Relaxed structures: amorphous C60B18N17Si5 at 3.450 g/cm³

A learned potential made each cell by melting and quenching, and DFT then relaxed it at 0 K.

A cell of the glass, at a fixed density (B17C59N17Si5), relaxed in r2SCAN+rVV10:
98
Lattice="8.489 0 0 0 8.489 0 0 0 8.489" pbc="T T T"
C 1.943 0.044 0.013
C 5.494 0.944 0.325
Si 1.761 3.026 0.32
C 7.435 2.666 0.511
C 4.432 8.345 0.476
C 7.843 1.193 0.601
C 4.922 6.903 0.557
N 3.248 3.635 0.84
C 5.795 4.516 0.833
C 0.056 4.8 0.849
N 6.674 0.374 0.916
C 5.088 2.246 0.879
C 3.682 6.142 0.872
C 1.783 7.325 0.891
B 1.781 1.19 1.128
C 6.208 3.161 1.219
C 0.093 3.462 1.155
B 4.252 4.774 1.338
C 0.384 7.051 1.311
B 3.822 2.546 1.749
N 5.788 6.713 1.666
C 0.381 0.967 1.779
B 6.408 5.5 1.77
C 2.949 7.14 1.874
C 3.851 8.44 1.869
N 3.077 1.218 1.97
C 0.348 5.704 1.974
C 6.436 0.432 2.374
C 0.185 8.087 2.376
C 6.434 3.14 2.685
C 0.303 3.3 2.723
C 1.52 5.343 2.801
C 8.437 1.858 2.949
C 7.511 5.49 2.855
C 5.043 8.43 2.859
C 6.893 1.798 2.956
C 4.559 4.686 3.012
C 2.371 6.498 3.134
B 5.476 6.921 3.104
C 3.879 3.289 3.166
C 7.399 8.059 3.162
C 1.513 4.051 3.294
C 7.589 4.044 3.356
C 5.282 3.488 3.501
B 1.291 7.662 3.478
Si 3.245 1.584 3.727
C 6.96 6.74 3.658
N 1.957 0.524 3.979
N 4.805 0.821 3.992
N 4.687 5.852 3.959
B 6.226 1.588 4.318
B 2.775 3.716 4.312
B 3.283 6.24 4.407
Si 0.394 1.162 4.632
N 7.233 0.442 4.651
N 0.801 7.373 4.836
C 5.618 3.024 4.877
C 7.747 3.992 5.008
C 6.932 6.668 5.191
B 1.961 8.211 5.24
N 3.08 2.484 5.266
N 3.004 4.951 5.288
B 5.683 5.664 5.291
N 3.245 7.497 5.389
N 8.248 2.608 5.518
C 6.353 4.161 5.547
N 0.184 4.942 5.505
Si 4.794 8.392 5.484
C 6.632 8.066 5.614
B 8.417 6.478 5.655
C 4.508 2.686 5.819
N 1.467 0.747 6.191
Si 1.592 4.694 6.326
B 4.105 4.998 6.362
B 2.343 1.98 6.515
C 4.722 1.396 6.552
C 4.806 6.36 6.692
C 7.997 2.239 6.751
B 3.558 7.273 6.807
C 4.595 3.68 6.978
C 6.131 3.933 7.033
C 6.933 0.145 7.051
N 1.621 3.219 7.147
C 0.524 7.011 7.148
N 1.731 6.129 7.269
C 0.941 0.048 7.352
C 5.95 1.296 7.413
C 3.512 1.466 7.43
C 8.2 0.867 7.546
C 6.891 2.716 7.531
C 5.732 6.436 7.842
C 3.343 0.044 7.927
C 6.376 5.042 8.032
C 6.835 7.504 7.994
B 4.071 2.819 8.246
C 7.786 5.402 8.385
C 8.093 6.823 8.381
B 2.421 6.28 8.484

A cell of the glass, at a fixed density (B19C61N17Si5), relaxed in r2SCAN+rVV10:
102
Lattice="8.5894 0 0 0 8.5894 0 0 0 8.5894" pbc="T T T"
C 1.23 0.329 0.16
N 1.373 7.515 0.235
B 7.204 8.498 0.157
N 6.688 2.226 0.338
C 2.277 3.539 0.389
Si 6.243 3.764 0.443
N 7.392 6.979 0.36
B 8.14 2.163 0.482
N 4.604 3.585 0.624
C 8.533 0.68 0.765
C 2.374 1.212 0.774
B 0.26 6.753 0.795
C 3.918 7.941 0.843
C 2.712 4.868 0.933
B 6.267 1.006 0.951
N 0.518 5.356 1.069
N 4.882 5.861 1.099
C 1.749 2.537 1.419
C 3.375 0.484 1.64
B 4.144 4.594 1.605
C 0.219 2.892 1.718
C 1.674 5.276 1.744
Si 6.49 6.34 1.657
N 6.894 4.669 1.829
C 4.363 6.994 1.826
B 8.365 4.459 1.983
C 8.503 0.125 2.082
C 4.386 1.42 2.29
C 5.76 1.419 2.327
C 0.082 7.399 2.274
C 2.393 2.705 2.668
C 3.187 7.017 2.709
N 5.606 7.283 2.69
C 2.843 8.321 2.801
C 3.617 2.337 2.985
C 8.182 2.322 2.972
C 6.575 2.505 3.033
B 6.143 4.026 2.981
C 4.633 4.363 3.091
C 1.639 5.095 3.193
C 8.304 0.863 3.29
C 0.166 5.176 3.512
B 8.437 6.626 3.469
C 1.823 3.62 3.629
B 5.801 8.32 3.681
C 2.721 6.099 3.771
C 0.469 3.024 4.042
C 4.07 3.23 4.024
B 4.106 5.396 4.024
C 2.265 0.046 4.09
C 7.143 0.339 4.135
C 0.856 0.643 4.289
C 6.34 2.572 4.497
C 8.37 4.209 4.597
C 2.817 3.547 4.72
C 6.867 4.047 4.683
C 2.415 7.206 4.745
B 7.738 7.525 4.675
N 4.933 8.387 4.841
C 4.95 2.533 4.945
N 0.848 1.998 4.967
B 4.359 1.052 5.102
B 6.244 5.367 5.124
N 4.869 5.726 5.143
C 6.982 1.435 5.195
N 2.905 0.879 5.268
C 0.343 8.295 5.34
B 2.204 2.131 5.634
N 7.251 6.382 5.564
Si 4.198 7.16 5.785
C 1.433 7.479 5.767
B 8.284 1.869 5.931
C 2.806 3.915 6.043
C 0.17 4.387 6.07
C 6.398 0.938 6.446
C 5.11 3.019 6.391
C 8.387 5.807 6.351
B 2.294 8.536 6.493
C 8.583 0.516 6.58
B 6.481 3.802 6.576
C 1.035 6.435 6.593
C 7.959 3.289 6.723
C 1.561 4.271 6.733
C 5.282 1.656 6.953
C 3.943 3.791 6.967
C 7.275 0.08 7.17
C 2.022 1.978 7.207
N 3.245 7.753 7.159
C 1.26 0.715 7.329
C 1.887 5.564 7.256
Si 6.942 6.698 7.31
N 5.248 6.997 7.323
C 4.43 1.023 7.736
N 6.351 4.851 7.67
C 1.415 3.285 7.801
C 0.058 2.916 7.882
Si 4.643 5.393 7.903
B 4.505 8.133 8.016
C 3.206 1.724 8.15
N 2.856 5.732 8.279
C 3.587 3.135 8.354
B 2.77 7.214 8.555

A cell of the glass, at a fixed density (B17C59N17Si5), relaxed in r2SCAN+rVV10:
98
Lattice="8.489 0 0 0 8.489 0 0 0 8.489" pbc="T T T"
B 1.484 6.018 0.087
C 4.922 2.449 0.18
N 1.872 7.429 0.242
N 2.731 1.316 0.325
C 7.705 4.918 0.298
Si 3.407 8.21 0.274
C 6.541 0.089 0.467
C 7.255 2.534 0.498
N 5.374 6.037 0.514
C 8.391 6.199 0.466
C 0.31 0.623 0.729
N 1.237 3.133 0.917
C 5.952 3.324 0.905
C 6.34 4.982 0.887
B 8.28 3.564 1.042
B 1.399 1.642 1.127
C 3.757 2.105 1.087
C 7.468 1.129 1.206
B 5.713 7.559 1.247
C 0.916 7.873 1.419
Si 2.901 3.745 1.468
N 2.348 5.443 1.491
N 4.192 7.715 1.678
C 0.255 6.59 1.855
Si 4.159 5.927 1.966
C 4.138 1.522 2.426
C 5.56 3.412 2.36
C 6.619 5.359 2.414
N 4.361 4.199 2.45
C 1.324 5.638 2.519
C 1.668 8.322 2.518
C 1.562 1.235 2.639
N 7.884 3.299 2.557
B 7.609 1.68 2.696
C 6.337 7.413 2.66
C 7.603 6.512 2.767
B 4.309 0.045 2.946
C 5.268 2.141 2.911
C 6.715 4.056 3.041
C 5.551 6.23 3.112
N 2.322 3.364 3.204
N 0.289 1.164 3.404
B 2.657 1.928 3.411
Si 0.753 3.974 3.369
C 2.235 7.636 3.491
C 6.307 1.42 3.622
C 5.879 8.482 3.601
C 1.924 6.269 3.809
C 7.952 6.209 4.144
Si 3.561 4.009 4.228
N 3.205 5.663 4.236
C 3.292 8.266 4.175
C 6.551 4.17 4.538
C 5.553 6.371 4.622
B 0.346 0.668 4.697
C 2.938 1.145 4.713
C 0.728 6.276 4.729
N 0.26 3.506 4.906
C 5.926 7.78 4.863
C 6.763 1.861 5.047
N 5.201 3.721 4.989
C 6.891 5.608 5.023
B 5.293 2.218 5.206
C 7.397 3.239 5.275
C 4.134 6.228 5.256
C 1.689 0.72 5.501
C 3.471 7.562 5.467
C 7.575 0.764 5.684
C 4.068 1.457 5.735
C 2.794 3.596 5.828
B 1.247 3.262 5.938
C 6.723 8.05 5.919
C 0.663 6.221 6.13
C 2.164 7.956 6.142
B 4.396 0.033 6.287
C 7.641 5.84 6.412
C 1.164 1.737 6.535
C 3.43 2.464 6.644
B 5.29 4.069 6.575
N 4.432 5.531 6.567
C 6.952 3.529 6.757
B 3.052 4.885 6.876
C 8.227 1.291 6.95
C 6.8 6.989 7.008
C 1.589 5.486 7.076
N 0.85 4.192 7.153
C 7.849 4.586 7.306
B 1.352 7.862 7.414
C 2.282 2.035 7.496
C 7.144 2.226 7.525
B 5.23 6.55 7.533
C 4.319 3.227 7.554
N 4.507 7.905 7.577
C 0.075 0.115 7.811
B 1.797 3.39 8.074
B 5.992 1.339 8.157
N 3.283 4.116 8.178
C 7.529 7.571 8.177

A cell of the glass, at a fixed density (B19C61N17Si5), relaxed in r2SCAN+rVV10:
102
Lattice="8.5894 0 0 0 8.5894 0 0 0 8.5894" pbc="T T T"
C 6.462 2.273 0.217
C 1.362 5.793 0.169
N 2.032 2.346 0.342
B 1.061 7.309 0.256
N 2.919 5.593 0.626
C 0.089 3.802 0.673
Si 3.399 7.278 0.68
B 5.186 1.475 0.801
C 7.442 7.505 0.94
C 8.575 1.268 0.993
B 3.204 3.129 0.954
C 7.236 3.205 1.105
B 5.825 7.501 1.053
C 0.476 5.165 1.184
B 6.58 5.416 1.344
B 1.558 1.371 1.434
C 2.698 0.103 1.622
C 8.454 2.661 1.587
N 4.203 2.256 1.692
N 5.42 6.214 1.688
C 7.923 6.195 1.698
C 5.414 0.22 1.757
C 7.842 0.172 1.761
B 2.78 4.542 1.826
C 1.432 7.738 1.837
N 6.52 4.027 2.034
B 3.983 0.806 2.322
C 6.622 0.655 2.368
C 1.404 5.046 2.367
C 0.224 8.247 2.739
Si 4.966 3.356 2.846
C 1.438 6.497 2.813
C 0.287 2.82 2.955
N 3.796 4.606 2.99
C 8.535 6.794 3.019
C 1.394 1.791 3.121
Si 4.978 5.959 3.217
C 6.668 1.567 3.371
C 0.827 4.204 3.453
C 7.066 4.063 3.608
N 3.755 7.098 3.605
C 7.614 2.68 3.682
C 0.859 0.513 3.845
C 4.275 0.968 3.818
C 5.391 1.905 3.924
C 2.335 7.026 3.866
C 2.316 2.452 4.031
N 5.826 4.541 4.132
N 5.905 7.396 4.079
C 8.213 4.77 4.233
C 8.045 6.276 4.318
C 1.893 3.802 4.442
B 4.605 8.147 4.369
B 3.193 4.672 4.479
C 1.834 8.221 4.556
C 3.324 1.781 4.726
C 3.141 6.211 4.736
B 7.553 1.777 4.838
C 6.792 6.917 4.874
N 0.119 1.007 5.09
C 5.487 2.302 5.263
B 2.747 0.506 5.478
B 5.286 4.774 5.509
C 0.275 6.553 5.484
C 4.157 2.563 5.736
C 8.415 4.316 5.722
C 1.195 7.496 5.716
N 6.652 2.325 5.822
C 1.201 3.582 5.766
C 3.987 4.05 5.787
N 3.977 8.205 5.803
C 3.626 6.758 6.003
B 0.875 2.076 6.135
C 6.582 7.061 6.319
B 0.453 0.208 6.351
B 5.153 6.164 6.36
N 1.847 1.035 6.601
B 7.471 3.39 6.612
C 0.021 5.618 6.567
N 6.622 8.498 6.681
B 2.218 6.812 6.801
C 1.788 4.091 7.105
C 3.29 4.249 7.12
Si 5.047 8.475 7.153
B 4.406 2.395 7.26
C 1.347 5.514 7.307
C 7.862 0.156 7.418
C 8.559 2.464 7.371
C 7.489 6.33 7.366
C 6.481 4.133 7.51
C 5.522 3.191 7.913
C 5.095 5.921 7.868
N 4.297 1.146 8.05
N 2.312 7.725 7.997
Si 2.537 0.833 8.175
C 7.824 1.47 8.229
C 0.989 3.225 8.176
C 3.883 5.083 8.185
C 6.518 5.398 8.17
C 8.136 7.491 8.229
C 4.148 3.657 8.391
N 4.899 7.286 8.387

A cell of the glass, at a fixed density (B17C59N17Si5), relaxed in r2SCAN+rVV10:
98
Lattice="8.489 0 0 0 8.489 0 0 0 8.489" pbc="T T T"
N 4.239 2.017 0.055
C 0.851 8.38 0.069
C 5.357 4.331 0.247
C 2.366 8.454 0.213
C 0.723 2.142 0.294
C 6.599 3.497 0.28
N 1.032 3.425 0.492
C 0.931 5.83 0.452
C 2.491 5.822 0.548
C 6.527 6.631 0.748
C 4.925 6.592 0.944
Si 3.074 1.308 1.078
N 3.327 4.65 1.059
B 7.115 8.178 1.055
Si 5.547 1.264 1.184
B 2.673 7.232 1.17
C 0.102 0.042 1.279
C 4.769 5.139 1.373
C 0.383 1.514 1.583
C 6.506 2.774 1.583
C 0.103 5.95 1.774
C 1.238 3.724 1.925
C 7.174 6.151 1.858
C 2.689 3.972 2.133
N 6.406 0.169 2.228
N 4.175 0.649 2.168
N 7.751 2.243 2.259
N 2.979 2.547 2.289
B 0.503 7.494 2.397
N 2.018 7.457 2.392
C 0.245 4.634 2.524
B 1.473 2.268 2.601
Si 5.057 7.675 2.664
B 7.553 3.642 2.775
C 5.304 4.912 2.757
C 6.024 3.554 2.905
C 6.316 6.045 3.012
B 4.009 1.788 3.195
C 2.963 4.659 3.356
B 2.402 7.629 3.657
Si 8.072 1.313 3.777
C 5.228 2.631 3.771
C 4.223 5.012 3.816
C 0.612 4.976 3.885
C 0.037 8.035 3.851
N 1.142 2.033 4.019
N 3.789 7.461 4.021
C 1.956 4.796 4.282
C 6.877 5.887 4.377
N 3.301 1.267 4.464
B 4.344 3.487 4.71
C 1.333 7.89 4.697
N 5.7 0.319 4.807
C 8.198 5.42 4.756
C 3.893 6.217 4.786
Si 7.009 7.7 4.801
B 1.703 3.152 4.88
B 4.216 0.189 5.019
B 1.815 0.886 4.973
B 5.948 1.831 5.013
N 7.395 2.126 5.044
C 3.164 2.57 5.117
C 2.552 5.668 5.338
B 5.896 5.648 5.447
N 4.879 6.575 5.71
C 1.533 6.74 5.705
B 7.987 3.215 5.754
N 0.859 3.424 6.037
C 0.329 5.84 6.044
C 4.772 3.693 6.194
C 5.39 2.319 6.495
C 5.866 4.619 6.471
N 7.429 7.807 6.456
C 1.837 1.21 6.627
C 3.029 2.307 6.571
C 3.958 0.122 6.653
C 2.62 4.934 6.695
C 7.1 3.878 6.766
C 1.106 4.625 6.768
C 4.857 7.444 6.902
C 3.452 3.732 7.012
C 4.256 1.57 7.071
C 8.018 6.649 7.083
C 1.994 7.119 7.054
B 6.219 8.126 7.171
C 2.587 8.47 7.199
C 6.596 2.626 7.39
B 7.484 1.383 7.547
C 2.97 6.052 7.647
C 0.617 1.211 7.661
C 5.578 5.353 7.687
C 4.494 6.422 7.905
C 0.732 7.025 7.948
C 6.976 5.89 8.01
C 7.584 4.492 8.078
C 0.575 4.556 8.185
N 6.497 0.504 8.319
B 4.024 3.592 8.433

A cell of the glass, at a fixed density (B19C61N17Si5), relaxed in r2SCAN+rVV10:
102
Lattice="8.5894 0 0 0 8.5894 0 0 0 8.5894" pbc="T T T"
C 2.938 6.993 0.071
B 2.47 4.523 0.187
C 5.639 5.262 0.28
C 0.057 7.269 0.369
C 5.245 7.789 0.414
N 1.459 3.618 0.526
N 1.579 0.488 0.695
C 6.065 0.474 0.667
N 4.249 2.051 0.728
B 0.215 4.462 0.709
C 6.224 6.624 0.72
C 2.189 5.921 0.833
C 0.685 6.055 0.94
C 6.492 3.369 1.032
C 3.896 7.7 1.012
Si 3.225 0.773 1.168
C 0.338 8.362 1.355
N 0.019 2.203 1.489
B 5.52 2.182 1.493
C 5.518 4.519 1.561
C 7.821 3.403 1.672
B 7.974 0.95 1.895
C 6.468 0.613 1.981
B 8.362 5.71 2.039
B 4.341 3.839 2.145
C 2.745 5.863 2.241
C 6.836 6.316 2.199
C 3.64 7.077 2.285
N 3.231 4.48 2.557
Si 1.235 1.957 2.711
C 6.001 5.274 2.749
N 2.785 1.157 2.78
C 0.378 8.019 2.85
N 5.065 2.692 2.887
C 5.883 8.385 3.013
N 7.574 3.383 3.074
N 0.09 0.832 3.266
B 4.639 7.473 3.271
B 2.924 8.202 3.256
C 0.411 5.494 3.381
C 1.788 6.11 3.404
B 7.626 7.219 3.354
B 0.141 4.055 3.507
C 1.571 7.593 3.625
N 1.294 3.292 3.671
B 6.276 3.267 3.738
Si 3.934 1.828 3.836
B 2.608 4.059 3.8
C 5.925 4.749 4.184
N 6.688 8.185 4.189
C 2.495 5.409 4.489
C 8.173 6.093 4.465
Si 7.637 0.969 4.588
N 3.077 2.965 4.72
C 4.679 6.906 4.651
B 3.815 8.236 4.799
N 6.583 2.318 4.887
N 4.57 0.881 4.989
C 6.996 5.419 4.998
C 3.807 5.833 5.107
C 1.27 7.831 5.095
B 1.591 2.94 5.198
C 4.701 4.619 5.335
B 5.876 7.463 5.299
C 0.619 6.53 5.485
C 4.139 3.243 5.644
C 0.334 0.379 5.665
B 5.22 1.935 5.723
C 1.732 5.546 5.754
C 2.601 7.897 5.811
C 0.894 1.779 5.986
B 7.095 2.967 6.075
C 1.192 4.218 6.108
C 6.618 5.63 6.303
C 2.989 6.435 6.269
C 5.418 4.806 6.6
N 5.9 7.881 6.648
C 8.336 2.463 6.704
C 0.049 6.796 6.723
C 2.724 0.424 6.846
C 8.313 8.249 6.795
C 0.153 3.902 6.906
C 2.061 1.768 6.991
B 3.436 2.915 7.114
C 6.108 3.512 7.114
C 5.657 1.998 7.261
C 7.61 5.993 7.341
C 7.01 8.276 7.415
C 3.933 0.446 7.481
C 3.808 6.543 7.519
C 4.77 7.778 7.535
C 0.695 7.626 7.695
C 4.535 5.235 7.761
C 4.346 1.836 7.878
N 7.992 1.815 7.933
N 3.508 4.211 7.933
C 7.995 4.653 7.944
C 6.735 1.098 8.016
B 2.023 8.103 8.114
C 6.627 4.113 8.331
C 7.282 7.041 8.392
Si 0.983 2.042 8.566
